Relaxed structures from a DFT study of these cases:
- solid Ru(C12H17O)(C5Me5) (C12H17O has SMILES C=C(C)C=C1C=C([O-])CC(C)(C)C1); molecular crystal, 4 formula units per primitive cell
- gaseous Ru(C12H17O)(C5Me5) (C12H17O has SMILES C=C(C)C=C1C=C([O-])CC(C)(C)C1); 4 formula units per primitive cell

They can include metastable forms, forms that only their symmetry keeps from distorting, and reference structures, such as a clean host or a free molecule. Many lattices were held, and may come from another functional.

The crystal (RuC22H32O), relaxed in rev-vdW-DF2 with the lattice free:
{"group": "P2_1/c", "cell": {"a": 7.473, "b": 13.392, "c": 19.921, "beta": 99.81}, "sites": [["C", "4e", 0.009, 0.7217, 0.7409], ["C", "4e", 0.0423, 0.6229, 0.6005], ["C", "4e", 0.0692, 0.7242, 0.183], ["C", "4e", 0.0826, 0.54, 0.229], ["C", "4e", 0.0894, 0.729, 0.6195], ["C", "4e", 0.1032, 0.6192, 0.1781], ["C", "4e", 0.1358, 0.6933, 0.0747], ["C", "4e", 0.1468, 0.5999, 0.1116], ["C", "4e", 0.1519, 0.7074, 0.0016], ["C", "4e", 0.18, 0.0015, 0.5847], ["C", "4e", 0.267, 0.1855, 0.0966], ["C", "4e", 0.3745, 0.1257, 0.4423], ["C", "4e", 0.3764, 0.1345, 0.3171], ["C", "4e", 0.3983, 0.1865, 0.3807], ["C", "4e", 0.4012, 0.7166, 0.3585], ["C", "4e", 0.4248, 0.17, 0.2552], ["C", "4e", 0.429, 0.0926, 0.1995], ["C", "4e", 0.4413, 0.6999, 0.8119], ["C", "4e", 0.4471, 0.1374, 0.13], ["C", "4e", 0.455, 0.211, 0.8868], ["C", "4e", 0.4758, 0.2271, 0.7466], ["C", "4e", 0.4977, 0.0556, 0.083], ["H", "4e", 0.0023, 0.2283, 0.2163], ["H", "4e", 0.0173, 0.7052, 0.9687], ["H", "4e", 0.0465, 0.5006, 0.7867], ["H", "4e", 0.0507, 0.0428, 0.5716], ["H", "4e", 0.0774, 0.5728, 0.6447], ["H", "4e", 0.0814, 0.5707, 0.2802], ["H", "4e", 0.1015, 0.6602, 0.76], ["H", "4e", 0.1052, 0.1151, 0.9186], ["H", "4e", 0.1145, 0.5962, 0.5601], ["H", "4e", 0.1265, 0.1893, 0.7763], ["H", "4e", 0.1588, 0.1286, 0.0868], ["H", "4e", 0.1928, 0.0157, 0.7329], ["H", "4e", 0.2129, 0.7197, 0.4932], ["H", "4e", 0.2223, 0.2439, 0.1292], ["H", "4e", 0.2312, 0.1308, 0.4495], ["H", "4e", 0.2355, 0.6489, 0.9834], ["H", "4e", 0.2411, 0.5033, 0.0383], ["H", "4e", 0.2723, 0.0458, 0.6223], ["H", "4e", 0.2727, 0.68, 0.3356], ["H", "4e", 0.2806, 0.2201, 0.0475], ["H", "4e", 0.3036, 0.0473, 0.1943], ["H", "4e", 0.351, 0.0541, 0.3191], ["H", "4e", 0.3693, 0.5221, 0.3962], ["H", "4e", 0.38, 0.7494, 0.9069], ["H", "4e", 0.3866, 0.1524, 0.8539], ["H", "4e", 0.3959, 0.5048, 0.5768], ["H", "4e", 0.4041, 0.1647, 0.7651], ["H", "4e", 0.4065, 0.0462, 0.4362], ["H", "4e", 0.4587, 0.1545, 0.4891], ["H", "4e", 0.4588, 0.5394, 0.2844], ["H", "4e", 0.4948, 0.5859, 0.4679], ["H", "4e", 0.4979, 0.1852, 0.9394], ["O", "4e", 0.408, 0.6115, 0.8252], ["Ru", "4e", 0.3522, 0.706, 0.1616]]}

A free molecule (22 C, 32 H, 1 O and 1 Ru atoms), relaxed in rev-vdW-DF2:
56
pbc="F F F"
H 3.855 1.764 0.285
H 4.416 1.593 1.967
H 3.933 3.193 1.344
H 2.798 1.747 3.908
H 2.378 3.388 3.354
H 1.093 2.181 3.617
H 0.11 -3.97 -1.732
H 0.592 -3.974 -0.007
H 1.8 -4.255 -1.286
H -2.912 0.535 2.469
H -1.521 1.576 2.112
H -1.264 -0.083 2.694
H -3.195 -2.627 1.526
H -1.54 -2.338 2.106
H -1.823 -3.436 0.738
H -1.272 2.706 -1.429
H -1.717 2.813 0.286
H -2.985 2.659 -0.945
H -2.177 -3.542 -1.484
H -1.963 -2.596 -2.976
H -3.554 -2.674 -2.193
H -3.326 0.597 -3.325
H -1.936 -0.4 -3.818
H -1.685 1.291 -3.336
H 0.242 2.464 1.284
H 1.445 3.732 0.958
H 2.718 -0.223 2.158
H 0.999 0.17 2.282
H 1.652 -0.801 -2.782
H 0.367 -2.048 -3.093
H 2.021 0.644 -1.8
H 1.728 -2.152 0.96
O 1.242 3.069 -1.453
C 1.334 2.227 -0.549
C 3.698 2.117 1.316
C 2.123 2.321 3.251
C 0.897 -3.677 -1.023
C -1.893 0.544 2.043
C -2.147 -2.493 1.202
C -1.969 2.328 -0.666
C -2.468 -2.615 -1.998
C -2.262 0.381 -3.115
C 1.266 2.646 0.912
C 1.911 0.371 1.69
C 2.258 1.866 1.794
C 0.925 -1.48 -2.339
C 1.545 0.803 -0.834
C 1.639 -1.531 0.06
C 1.192 -2.2 -1.126
C 1.716 -0.121 0.262
C -1.905 0.044 0.633
C -2.023 -1.341 0.254
C -1.939 0.836 -0.566
C -2.148 -1.402 -1.184
C -2.071 -0.048 -1.694
Ru -0.197 -0.577 -0.715
